Relaxed point defects in Ni3N (P6322)

Each is one defect in a periodic cell, named by the atoms that it adds and removes. Nearby atoms may have rearranged, and its site needn't be the most stable one. Unless it was free, the lattice is the bulk crystal's, which may come from another functional.

One interstitial Ne atom (N16NeNi48), relaxed in r2SCAN with the lattice free:
65
Lattice="-4.6127 -7.9962 0.0008 -9.2302 0.0028 0.0001 2.3088 -3.9986 -8.5785" pbc="T T T"
Ni -5.359 -9.348 -8.561
Ni -7.671 -7.97 -8.571
Ni -5.378 -4.012 -8.569
Ni -7.712 -10.672 -8.547
N -2.309 -9.278 -7.552
N -4.559 -5.36 -7.556
N -0.034 -5.359 -7.553
N -6.914 -9.325 -7.534
Ni -10.5 -10.459 -6.66
Ni -6.109 -5.685 -6.684
Ni 0.442 -3.836 -6.694
Ni -3.811 -6.694 -6.451
Ni -6.241 -10.656 -6.413
Ni -8.415 -9.261 -6.426
Ni -3.8 -9.325 -6.418
Ni -6.102 -8.073 -6.422
Ni -1.52 -7.959 -6.448
Ni -8.474 -6.632 -6.425
Ni -1.568 -5.338 -6.448
Ni -3.865 -4.036 -6.416
N -6.918 -6.725 -5.369
N -2.299 -6.66 -5.367
Ne -6.955 -4.025 -5.363
N -4.569 -2.638 -5.368
N -0.049 -2.635 -5.365
Ni -10.041 -9.326 -4.317
Ni -5.422 -9.251 -4.308
Ni -7.733 -8.08 -4.32
Ni -3.085 -7.953 -4.282
Ni -10.02 -6.686 -4.284
Ni -5.357 -6.629 -4.314
Ni -3.034 -5.336 -4.285
Ni -0.748 -4.028 -4.308
Ni -2.995 -2.66 -4.308
Ni -5.072 -3.863 -4.07
Ni -7.972 -2.45 -4.053
Ni -7.716 -5.703 -4.039
N -11.534 -9.264 -3.177
N -6.914 -9.326 -3.199
N -4.572 -5.359 -3.182
N -9.27 -5.348 -3.179
Ni -6.158 -7.966 -2.173
Ni -6.162 -2.651 -2.164
Ni -1.507 -2.664 -2.162
Ni -3.866 -1.347 -2.186
Ni -10.744 -7.972 -2.121
Ni -3.837 -6.682 -2.127
Ni -10.782 -5.317 -2.124
Ni -6.127 -5.317 -2.131
Ni -8.461 -4.025 -2.135
Ni -3.755 -4.012 -2.082
Ni -8.534 -6.699 -2.037
Ni -8.477 -1.235 -2.049
N -11.543 -6.657 -1.051
N -6.92 -6.663 -1.077
N -9.208 -2.652 -1.078
N -4.614 -2.673 -1.102
Ni -7.757 -8.043 -0.115
Ni -3.042 -5.247 -0.07
Ni -7.615 -2.726 -0.107
Ni -5.358 -6.648 -0.022
Ni -5.396 -3.981 -0.028
Ni -3.073 -2.684 -0.03
Ni -5.353 -1.323 -0.033
Ni -0.793 -1.321 -0.021
